Relaxed structures from a DFT study of F in place of N at the 180° domain wall on (10-10) in wurtzite GaN

They can include metastable forms and reference structures, such as a clean host or a free molecule. Learned potentials proposed many of the starting structures, and made any amorphous part.

The defect with the wall at one place (FGa108N107, charge +2), relaxed in r2SCAN+rVV10:
216
Lattice="10.3488 0 0 0 9.5308 0 0.0003 1.5883 24.8542" pbc="T T T"
N 2.86 2.296 0.974
Ga 4.838 2.295 0.98
N 8.034 2.295 0.974
Ga 10.012 2.295 0.98
N 2.86 5.472 0.974
Ga 4.838 5.472 0.98
N 8.034 5.472 0.973
Ga 10.012 5.473 0.98
N 2.86 8.649 0.974
Ga 4.838 8.649 0.98
N 8.034 8.649 0.973
Ga 10.012 8.649 0.98
Ga 2.233 0.707 1.848
Ga 7.407 0.707 1.847
Ga 2.233 3.884 1.848
Ga 7.407 3.884 1.847
Ga 2.233 7.061 1.848
Ga 7.407 7.061 1.847
N 0.293 0.707 1.865
N 5.468 0.707 1.865
N 0.293 3.884 1.865
N 5.468 3.884 1.865
N 0.294 7.061 1.865
N 5.468 7.061 1.865
N 2.873 0.707 3.696
Ga 4.818 0.707 3.694
N 8.047 0.707 3.696
Ga 9.992 0.707 3.693
N 2.873 3.884 3.697
Ga 4.818 3.884 3.694
N 8.048 3.884 3.696
Ga 9.992 3.884 3.693
N 2.873 7.061 3.697
Ga 4.818 7.061 3.694
N 8.048 7.061 3.696
Ga 9.992 7.061 3.693
N 0.288 2.295 4.611
Ga 2.237 2.296 4.598
N 5.462 2.296 4.611
Ga 7.41 2.296 4.596
N 0.289 5.472 4.61
Ga 2.238 5.472 4.599
N 5.462 5.472 4.61
Ga 7.411 5.472 4.597
N 0.288 8.65 4.611
Ga 2.237 8.649 4.598
N 5.462 8.649 4.611
Ga 7.41 8.649 4.596
N 2.874 2.295 6.448
Ga 4.822 2.296 6.431
N 8.048 2.296 6.447
Ga 9.995 2.295 6.428
Ga 4.823 5.472 6.431
N 8.05 5.472 6.448
Ga 9.997 5.472 6.426
N 2.874 8.649 6.448
Ga 4.822 8.648 6.431
N 8.048 8.648 6.447
Ga 9.995 8.65 6.428
N 2.875 5.472 6.45
Ga 2.235 0.707 7.341
Ga 7.404 0.707 7.335
Ga 2.239 3.883 7.346
Ga 7.407 3.885 7.342
Ga 2.239 7.061 7.346
Ga 7.407 7.06 7.342
N 0.286 0.707 7.364
N 5.458 0.707 7.361
N 0.29 3.883 7.359
N 5.46 3.884 7.362
N 0.29 7.062 7.359
N 5.46 7.06 7.362
N 2.869 0.707 9.2
Ga 4.818 0.707 9.176
N 8.042 0.707 9.194
Ga 9.982 0.707 9.166
N 2.868 3.881 9.205
Ga 4.82 3.892 9.178
N 8.05 3.884 9.2
Ga 9.995 3.9 9.161
Ga 9.995 7.045 9.161
N 2.868 7.063 9.205
Ga 4.82 7.053 9.178
N 8.05 7.061 9.2
N 0.288 2.284 10.114
Ga 2.241 2.291 10.092
N 5.454 2.297 10.104
Ga 7.389 2.295 10.071
N 0.283 5.472 10.122
Ga 2.233 5.472 10.098
N 5.457 5.472 10.117
Ga 7.401 5.472 10.096
N 5.454 8.648 10.104
Ga 7.389 8.65 10.071
N 0.288 8.66 10.114
Ga 2.241 8.654 10.092
Ga 9.915 2.473 11.84
Ga 9.915 8.472 11.84
Ga 4.855 2.33 11.929
N 8.037 2.289 11.947
N 2.876 5.472 11.948
Ga 4.82 5.472 11.948
N 8.062 5.472 11.946
Ga 4.855 8.615 11.929
N 8.037 8.655 11.947
N 2.88 2.303 11.95
Ga 9.998 5.472 11.953
N 2.88 8.642 11.95
Ga 2.271 3.892 12.847
N 5.447 3.892 12.846
Ga 7.415 3.9 12.847
Ga 7.415 7.045 12.847
Ga 2.271 7.052 12.847
N 5.447 7.053 12.846
F 0.144 10.238 12.841
N 5.384 10.238 12.85
Ga 7.398 10.238 12.84
N 0.283 3.876 12.852
N 0.283 7.069 12.852
Ga 2.65 10.238 12.902
Ga 0.345 3.893 14.806
N 2.315 3.886 14.777
Ga 5.514 3.887 14.797
N 7.495 3.883 14.777
Ga 0.344 7.051 14.806
N 2.315 7.058 14.777
Ga 5.514 7.057 14.797
N 7.495 7.061 14.777
N 2.309 10.238 14.752
Ga 5.523 10.238 14.812
N 7.493 10.238 14.765
Ga 0.418 10.238 15.001
Ga 2.958 2.328 15.69
N 4.883 2.294 15.671
Ga 8.104 2.297 15.668
N 10.057 2.3 15.667
Ga 2.949 5.472 15.677
N 4.884 5.472 15.672
Ga 8.113 5.472 15.674
N 10.056 5.472 15.672
Ga 2.958 8.617 15.69
Ga 8.104 8.648 15.668
N 10.057 8.645 15.667
N 4.883 8.651 15.671
N 2.299 2.291 17.498
Ga 5.536 2.296 17.531
N 7.481 2.294 17.497
Ga 0.36 5.472 17.528
N 2.304 5.472 17.501
Ga 5.533 5.472 17.526
N 7.477 5.472 17.5
Ga 5.536 8.648 17.531
N 2.299 8.653 17.498
N 7.481 8.65 17.497
Ga 0.356 2.308 17.558
Ga 0.356 8.637 17.558
Ga 2.942 3.887 18.434
N 4.889 3.883 18.417
Ga 8.108 3.886 18.43
N 10.059 3.89 18.421
Ga 2.942 7.057 18.434
N 4.889 7.061 18.417
Ga 8.108 7.059 18.43
N 10.059 7.055 18.421
Ga 2.945 10.238 18.436
N 4.891 10.238 18.418
Ga 8.11 10.238 18.431
N 10.063 10.238 18.417
Ga 0.351 3.886 20.276
N 2.299 3.883 20.252
Ga 5.525 3.884 20.271
N 7.474 3.883 20.252
Ga 0.351 7.059 20.276
N 2.299 7.062 20.252
Ga 5.525 7.061 20.271
N 7.474 7.061 20.252
Ga 0.352 10.238 20.276
N 2.3 10.238 20.252
Ga 5.526 10.238 20.272
N 7.475 10.238 20.252
Ga 2.944 2.295 21.173
N 4.888 2.295 21.169
Ga 8.117 2.296 21.172
N 10.062 2.296 21.169
Ga 2.944 5.472 21.172
N 4.888 5.472 21.168
Ga 8.116 5.472 21.172
N 10.061 5.472 21.171
Ga 2.944 8.649 21.173
N 4.888 8.649 21.169
Ga 8.117 8.649 21.172
N 10.062 8.649 21.169
Ga 0.353 2.295 23.022
N 2.292 2.295 22.999
Ga 5.527 2.295 23.021
N 7.467 2.295 22.999
Ga 0.353 5.472 23.023
N 2.292 5.472 22.999
Ga 5.527 5.472 23.021
N 7.466 5.472 22.999
Ga 0.353 8.649 23.022
N 2.292 8.649 22.999
Ga 5.527 8.649 23.021
N 7.467 8.649 22.999
Ga 2.921 3.884 23.888
N 4.9 3.884 23.891
Ga 8.095 3.884 23.888
N 10.074 3.884 23.891
Ga 2.921 7.061 23.888
N 4.9 7.061 23.891
Ga 8.095 7.061 23.888
N 10.074 7.061 23.891
Ga 2.921 10.238 23.888
N 4.9 10.238 23.891
Ga 8.095 10.238 23.888
N 10.074 10.238 23.891

The defect with the wall at one place (FGa108N107, charge +2), relaxed in r2SCAN+rVV10:
216
Lattice="10.3488 0 0 0 9.5308 0 0.0003 1.5883 24.8542" pbc="T T T"
N 2.861 2.296 0.973
Ga 4.84 2.296 0.981
N 8.036 2.296 0.973
Ga 10.014 2.295 0.98
N 2.861 5.473 0.973
Ga 4.84 5.473 0.981
N 8.036 5.473 0.973
Ga 10.014 5.473 0.98
N 2.862 8.65 0.973
Ga 4.84 8.65 0.981
N 8.036 8.65 0.973
Ga 10.014 8.65 0.98
Ga 2.235 0.707 1.847
Ga 7.409 0.707 1.847
Ga 2.235 3.884 1.846
Ga 7.409 3.884 1.847
Ga 2.235 7.061 1.847
Ga 7.409 7.061 1.847
N 0.295 0.707 1.865
N 5.469 0.707 1.866
N 0.295 3.884 1.864
N 5.469 3.884 1.866
N 0.295 7.061 1.865
N 5.469 7.061 1.866
N 2.873 0.707 3.695
Ga 4.818 0.707 3.695
N 8.047 0.707 3.696
Ga 9.992 0.707 3.693
N 2.873 3.884 3.695
Ga 4.818 3.884 3.695
N 8.048 3.884 3.696
Ga 9.992 3.884 3.692
N 2.873 7.061 3.695
Ga 4.818 7.061 3.695
N 8.048 7.061 3.696
Ga 9.992 7.062 3.692
N 0.287 2.295 4.61
Ga 2.236 2.296 4.596
N 5.461 2.296 4.612
Ga 7.409 2.296 4.596
N 0.288 5.473 4.608
Ga 2.237 5.473 4.596
N 5.462 5.473 4.611
Ga 7.41 5.473 4.596
N 0.287 8.65 4.611
Ga 2.236 8.649 4.596
N 5.461 8.65 4.612
Ga 7.409 8.649 4.596
N 2.871 2.296 6.446
Ga 4.819 2.296 6.432
N 8.046 2.296 6.447
Ga 9.992 2.295 6.427
N 2.873 5.473 6.446
Ga 4.821 5.473 6.431
N 8.047 5.473 6.448
Ga 9.993 5.473 6.423
N 2.871 8.65 6.447
Ga 4.819 8.649 6.432
N 8.046 8.649 6.447
Ga 9.992 8.651 6.427
Ga 2.232 0.707 7.339
Ga 7.402 0.707 7.337
Ga 2.237 3.885 7.342
Ga 7.403 3.885 7.343
Ga 2.237 7.06 7.342
Ga 7.403 7.06 7.343
N 0.283 0.707 7.364
N 5.456 0.707 7.363
N 0.287 3.884 7.356
N 5.457 3.884 7.363
N 0.287 7.061 7.356
N 5.457 7.061 7.363
N 2.864 0.707 9.197
Ga 4.814 0.707 9.177
N 8.037 0.707 9.196
Ga 9.976 0.707 9.166
N 2.865 3.885 9.198
Ga 4.815 3.891 9.178
N 8.044 3.883 9.201
Ga 9.988 3.901 9.155
Ga 9.988 7.044 9.155
N 2.865 7.06 9.198
Ga 4.815 7.054 9.178
N 8.044 7.062 9.201
N 0.284 2.288 10.109
Ga 2.239 2.296 10.086
N 5.447 2.297 10.111
Ga 7.385 2.294 10.079
N 0.276 5.472 10.12
Ga 2.23 5.473 10.1
N 5.452 5.473 10.117
Ga 7.397 5.473 10.101
Ga 2.239 8.649 10.086
N 5.447 8.648 10.111
N 0.284 8.657 10.109
Ga 7.385 8.651 10.079
Ga 9.912 2.487 11.831
Ga 9.912 8.458 11.831
N 2.86 2.305 11.943
Ga 4.845 2.314 11.936
N 2.859 5.472 11.949
Ga 4.812 5.472 11.94
Ga 9.988 5.472 11.944
N 2.86 8.639 11.943
Ga 4.845 8.63 11.936
N 8.032 2.293 11.951
N 8.044 5.472 11.951
N 8.032 8.651 11.951
F 0.281 10.238 12.826
N 0.283 3.878 12.882
Ga 2.237 3.894 12.87
N 5.445 3.889 12.872
Ga 7.38 3.9 12.874
Ga 7.38 7.045 12.874
N 0.283 7.067 12.882
Ga 2.237 7.051 12.87
N 5.445 7.056 12.872
Ga 2.502 10.238 12.861
N 5.442 10.238 12.871
Ga 7.395 10.238 12.864
N 2.871 3.884 14.697
Ga 4.813 3.891 14.724
N 8.044 3.884 14.696
Ga 9.975 3.894 14.732
N 2.871 7.061 14.697
Ga 4.813 7.053 14.724
N 8.044 7.06 14.696
Ga 9.975 7.051 14.732
N 2.869 10.238 14.708
Ga 4.842 10.238 14.744
N 8.035 10.238 14.704
Ga 9.889 10.238 15.025
N 0.283 2.309 15.595
Ga 2.268 2.308 15.608
N 5.431 2.301 15.603
Ga 7.395 2.32 15.604
N 0.272 5.472 15.592
Ga 2.253 5.472 15.602
N 5.443 5.472 15.597
Ga 7.418 5.472 15.604
N 0.283 8.636 15.595
Ga 2.268 8.637 15.608
N 5.431 8.643 15.603
Ga 7.395 8.625 15.604
N 2.329 2.296 17.529
N 7.496 2.295 17.526
N 2.32 5.472 17.527
N 7.497 5.472 17.528
N 2.329 8.648 17.529
N 7.496 8.649 17.526
Ga 0.365 2.309 17.59
Ga 5.514 2.297 17.567
Ga 0.344 5.472 17.556
Ga 5.517 5.472 17.556
Ga 0.365 8.636 17.59
Ga 5.514 8.648 17.567
Ga 2.953 3.89 18.427
N 4.889 3.886 18.427
Ga 8.12 3.885 18.423
N 10.061 3.889 18.427
Ga 2.953 7.054 18.427
N 4.889 7.059 18.428
Ga 8.12 7.059 18.423
N 10.061 7.056 18.427
Ga 2.954 10.238 18.429
N 4.889 10.238 18.428
Ga 8.118 10.238 18.424
N 10.064 10.238 18.413
Ga 0.363 3.887 20.284
N 2.308 3.884 20.252
Ga 5.538 3.885 20.281
N 7.484 3.884 20.252
Ga 0.363 7.057 20.284
N 2.308 7.061 20.252
Ga 5.538 7.06 20.281
N 7.483 7.061 20.252
Ga 0.362 10.238 20.282
N 2.307 10.238 20.251
Ga 5.538 10.238 20.282
N 7.485 10.238 20.251
Ga 2.95 2.296 21.171
N 4.895 2.296 21.171
Ga 8.123 2.296 21.17
N 10.069 2.296 21.168
Ga 2.95 5.472 21.172
N 4.895 5.472 21.172
Ga 8.122 5.472 21.171
N 10.068 5.472 21.173
Ga 2.95 8.649 21.171
N 4.895 8.649 21.171
Ga 8.123 8.648 21.17
N 10.069 8.649 21.168
Ga 0.359 2.295 23.023
N 2.298 2.295 22.998
Ga 5.533 2.296 23.024
N 7.473 2.295 22.998
Ga 0.359 5.472 23.026
N 2.298 5.472 23
Ga 5.533 5.472 23.025
N 7.472 5.472 22.999
Ga 0.359 8.65 23.023
N 2.298 8.649 22.998
Ga 5.533 8.649 23.024
N 7.473 8.649 22.998
Ga 2.926 3.884 23.888
N 4.905 3.884 23.893
Ga 8.1 3.884 23.887
N 10.079 3.883 23.892
Ga 2.926 7.061 23.888
N 4.905 7.061 23.893
Ga 8.1 7.061 23.887
N 10.079 7.061 23.892
Ga 2.926 10.238 23.887
N 4.905 10.238 23.892
Ga 8.1 10.238 23.887
N 10.079 10.238 23.891
